Relaxed structures from a DFT study of CH3C(O)2CHC(CH2)O adsorbed on Mo(110)

They can include metastable forms and reference structures, such as a clean host or a free molecule. Learned potentials proposed many of the starting structures, and made any amorphous part.

A slab (C5H6Mo64O3), relaxed in rev-vdW-DF2 with the first 32 atoms held:
78
Lattice="10.9074 0 0 -3.6358 10.2836 0 0 0 25" pbc="T T F"
Mo 0 0 6
Mo 2.727 0 6
Mo 5.454 0 6
Mo 8.181 0 6
Mo -0.909 2.571 6
Mo 1.818 2.571 6
Mo 4.545 2.571 6
Mo 7.272 2.571 6
Mo -1.818 5.142 6
Mo 0.909 5.142 6
Mo 3.636 5.142 6
Mo 6.363 5.142 6
Mo -2.727 7.713 6
Mo 0 7.713 6
Mo 2.727 7.713 6
Mo 5.454 7.713 6
Mo 0.909 1.285 8.226
Mo 3.636 1.285 8.226
Mo 6.363 1.285 8.226
Mo 9.089 1.285 8.226
Mo 0 3.856 8.226
Mo 2.727 3.856 8.226
Mo 5.454 3.856 8.226
Mo 8.181 3.856 8.226
Mo -0.909 6.427 8.226
Mo 1.818 6.427 8.226
Mo 4.545 6.427 8.226
Mo 7.272 6.427 8.226
Mo -1.818 8.998 8.226
Mo 0.909 8.998 8.226
Mo 3.636 8.998 8.226
Mo 6.363 8.998 8.226
Mo 5.464 0.015 10.408
Mo 8.182 0.002 10.442
Mo 9.09 5.114 10.442
Mo 8.179 7.684 10.447
Mo 2.722 0 10.525
Mo -0.891 2.561 10.46
Mo 1.827 2.569 10.479
Mo 4.554 2.582 10.452
Mo 7.279 2.569 10.456
Mo 0.896 5.145 10.463
Mo 3.613 5.148 10.48
Mo 6.355 5.134 10.459
Mo -0.016 7.717 10.505
Mo 2.708 7.72 10.466
Mo 5.449 7.708 10.451
Mo -3.63 10.277 10.467
Mo 3.766 1.309 12.611
Mo 6.386 1.329 12.572
Mo 9.125 1.272 12.597
Mo -0.016 3.874 12.602
Mo 2.686 3.905 12.614
Mo 5.466 3.868 12.586
Mo 8.192 3.866 12.592
Mo -0.912 6.405 12.641
Mo 4.56 6.414 12.61
Mo 7.221 6.38 12.567
Mo 3.632 9.017 12.566
Mo 6.308 8.966 12.569
Mo 0.824 1.283 12.748
Mo 1.857 6.427 12.663
Mo -1.947 8.853 12.683
Mo 0.963 9.068 12.705
O 2.488 1.723 14.209
O -2.408 10.154 14.299
O -1.072 7.784 14.352
C 1.317 7.806 14.675
C 0.048 8.492 14.689
H 1.229 6.7 14.828
C 0.003 9.932 14.754
C 2.352 0.458 14.942
H 4.477 0.088 15.307
H 2.126 8.24 15.27
C 2.03 0.752 16.392
H 1.122 1.369 16.44
H 2.861 1.293 16.864
H -1.779 10.092 16.93

A slab (C5H6Mo64O3), relaxed in rev-vdW-DF2 with the first 32 atoms held:
78
Lattice="10.9074 0 0 -3.6358 10.2836 0 0 0 25" pbc="T T F"
Mo 0 0 6
Mo 2.727 0 6
Mo 5.454 0 6
Mo 8.181 0 6
Mo -0.909 2.571 6
Mo 1.818 2.571 6
Mo 4.545 2.571 6
Mo 7.272 2.571 6
Mo -1.818 5.142 6
Mo 0.909 5.142 6
Mo 3.636 5.142 6
Mo 6.363 5.142 6
Mo -2.727 7.713 6
Mo 0 7.713 6
Mo 2.727 7.713 6
Mo 5.454 7.713 6
Mo 0.909 1.285 8.226
Mo 3.636 1.285 8.226
Mo 6.363 1.285 8.226
Mo 9.089 1.285 8.226
Mo 0 3.856 8.226
Mo 2.727 3.856 8.226
Mo 5.454 3.856 8.226
Mo 8.181 3.856 8.226
Mo -0.909 6.427 8.226
Mo 1.818 6.427 8.226
Mo 4.545 6.427 8.226
Mo 7.272 6.427 8.226
Mo -1.818 8.998 8.226
Mo 0.909 8.998 8.226
Mo 3.636 8.998 8.226
Mo 6.363 8.998 8.226
Mo 5.46 0.023 10.419
Mo -0.903 2.569 10.439
Mo 4.548 2.585 10.446
Mo 7.279 2.576 10.446
Mo 9.084 5.12 10.435
Mo 5.453 7.705 10.441
Mo 8.182 7.686 10.444
Mo 4.551 10.282 10.44
Mo 1.839 2.562 10.504
Mo 3.609 5.146 10.476
Mo 6.355 5.133 10.465
Mo 0.902 5.152 10.488
Mo -0.014 7.712 10.522
Mo 2.708 7.709 10.458
Mo -3.621 10.281 10.459
Mo -0.899 10.269 10.526
Mo 0.797 1.277 12.635
Mo 6.393 1.336 12.559
Mo 9.104 1.283 12.594
Mo 2.682 3.847 12.65
Mo -0.013 3.854 12.6
Mo 5.469 3.874 12.579
Mo 8.205 3.854 12.591
Mo 4.497 6.438 12.595
Mo 7.244 6.394 12.568
Mo 6.356 8.942 12.568
Mo 3.688 9.028 12.558
Mo 1.096 9.105 12.64
Mo 3.752 1.309 12.724
Mo -0.957 6.378 12.659
Mo 1.84 6.436 12.714
Mo -1.942 8.933 12.708
O 1.578 0.173 14.307
O -1.061 7.821 14.261
O 1.267 7.796 14.29
C 2.814 0.562 14.726
C 0.252 9.873 14.731
C 3.072 1.953 14.908
C 0.087 8.328 14.929
H 2.203 2.601 15.074
H 1.126 10.209 15.3
H 3.972 2.223 15.465
H -0.001 6.8 16.427
C 0.05 7.898 16.384
H 0.952 8.241 16.905
H -0.841 8.322 16.869

A slab (C5H6Mo64O3), relaxed in rev-vdW-DF2 with the first 32 atoms held:
78
Lattice="10.9074 0 0 -3.6358 10.2836 0 0 0 25" pbc="T T F"
Mo 0 0 6
Mo 2.727 0 6
Mo 5.454 0 6
Mo 8.181 0 6
Mo -0.909 2.571 6
Mo 1.818 2.571 6
Mo 4.545 2.571 6
Mo 7.272 2.571 6
Mo -1.818 5.142 6
Mo 0.909 5.142 6
Mo 3.636 5.142 6
Mo 6.363 5.142 6
Mo -2.727 7.713 6
Mo 0 7.713 6
Mo 2.727 7.713 6
Mo 5.454 7.713 6
Mo 0.909 1.285 8.226
Mo 3.636 1.285 8.226
Mo 6.363 1.285 8.226
Mo 9.089 1.285 8.226
Mo 0 3.856 8.226
Mo 2.727 3.856 8.226
Mo 5.454 3.856 8.226
Mo 8.181 3.856 8.226
Mo -0.909 6.427 8.226
Mo 1.818 6.427 8.226
Mo 4.545 6.427 8.226
Mo 7.272 6.427 8.226
Mo -1.818 8.998 8.226
Mo 0.909 8.998 8.226
Mo 3.636 8.998 8.226
Mo 6.363 8.998 8.226
Mo -0.914 2.583 10.447
Mo 1.808 2.567 10.446
Mo 4.519 2.556 10.445
Mo -2.72 7.736 10.438
Mo -0.005 7.713 10.444
Mo 5.462 7.716 10.43
Mo 1.822 10.275 10.447
Mo 4.551 10.281 10.44
Mo -0.002 0.013 10.454
Mo 7.267 2.584 10.458
Mo 0.919 5.136 10.478
Mo 3.653 5.116 10.531
Mo 6.344 5.141 10.511
Mo 9.075 5.15 10.48
Mo 2.746 7.684 10.476
Mo -0.914 10.28 10.465
Mo 6.353 1.231 12.568
Mo 0.901 1.316 12.595
Mo 3.599 1.266 12.557
Mo 9.072 1.299 12.592
Mo -0.002 3.843 12.586
Mo -0.872 6.407 12.638
Mo 1.689 6.507 12.633
Mo 7.306 6.584 12.623
Mo -1.781 9.02 12.569
Mo 0.937 8.983 12.607
Mo 3.684 8.974 12.584
Mo 6.365 9.04 12.586
Mo 5.474 3.664 12.712
Mo 2.731 3.845 12.731
Mo 8.197 3.795 12.657
Mo 4.607 6.526 12.773
O 3.024 5.586 13.986
O 6.832 4.171 14.303
O 4.162 3.698 14.399
C 6.562 5.434 14.737
C 5.194 5.867 14.906
C 7.682 6.29 14.916
C 3.991 4.951 14.989
H 8.627 5.788 15.147
H 7.514 7.231 15.444
H 5.095 6.756 15.54
H 2.367 4.272 16.214
C 3.29 4.859 16.322
H 3.044 5.862 16.696
H 3.957 4.359 17.038

A slab (C5H6Mo64O3), relaxed in rev-vdW-DF2 with the first 32 atoms held:
78
Lattice="10.9074 0 0 -3.6358 10.2836 0 0 0 25" pbc="T T F"
Mo 0 0 6
Mo 2.727 0 6
Mo 5.454 0 6
Mo 8.181 0 6
Mo -0.909 2.571 6
Mo 1.818 2.571 6
Mo 4.545 2.571 6
Mo 7.272 2.571 6
Mo -1.818 5.142 6
Mo 0.909 5.142 6
Mo 3.636 5.142 6
Mo 6.363 5.142 6
Mo -2.727 7.713 6
Mo 0 7.713 6
Mo 2.727 7.713 6
Mo 5.454 7.713 6
Mo 0.909 1.285 8.226
Mo 3.636 1.285 8.226
Mo 6.363 1.285 8.226
Mo 9.089 1.285 8.226
Mo 0 3.856 8.226
Mo 2.727 3.856 8.226
Mo 5.454 3.856 8.226
Mo 8.181 3.856 8.226
Mo -0.909 6.427 8.226
Mo 1.818 6.427 8.226
Mo 4.545 6.427 8.226
Mo 7.272 6.427 8.226
Mo -1.818 8.998 8.226
Mo 0.909 8.998 8.226
Mo 3.636 8.998 8.226
Mo 6.363 8.998 8.226
Mo 0.013 -0.001 10.449
Mo 8.189 0.046 10.442
Mo 7.277 2.597 10.443
Mo 0.895 5.118 10.438
Mo -0.011 7.681 10.429
Mo 8.176 7.709 10.447
Mo 5.481 0.005 10.517
Mo -0.896 2.578 10.468
Mo 1.838 2.553 10.456
Mo 4.562 2.556 10.48
Mo 9.074 5.142 10.463
Mo 3.618 5.157 10.477
Mo 6.333 5.155 10.472
Mo 2.738 7.733 10.467
Mo 5.428 7.723 10.464
Mo -0.884 10.276 10.466
Mo 0.962 1.248 12.602
Mo 9.12 1.325 12.562
Mo -0.005 3.83 12.575
Mo 2.754 3.79 12.59
Mo 5.444 3.902 12.587
Mo 8.173 3.867 12.586
Mo 1.714 6.336 12.647
Mo -0.963 6.407 12.58
Mo 7.233 6.445 12.598
Mo 0.839 8.887 12.607
Mo -1.812 8.979 12.599
Mo 6.39 9.023 12.574
Mo 3.619 1.31 12.709
Mo 6.39 1.367 12.732
Mo 4.508 6.473 12.678
Mo 3.781 9.08 12.706
O 7 0.102 14.317
O 4.994 1.103 14.322
O 3.521 7.697 14.288
C 2.188 7.717 14.661
C 1.447 8.964 14.778
C 1.625 6.432 14.929
C 5.739 0.032 14.992
H 2.329 5.673 15.28
H 0.647 6.409 15.416
H 0.543 8.846 15.389
C 5.914 0.421 16.445
H 6.394 1.407 16.507
H 4.934 0.464 16.941
H 2.908 9.96 16.951
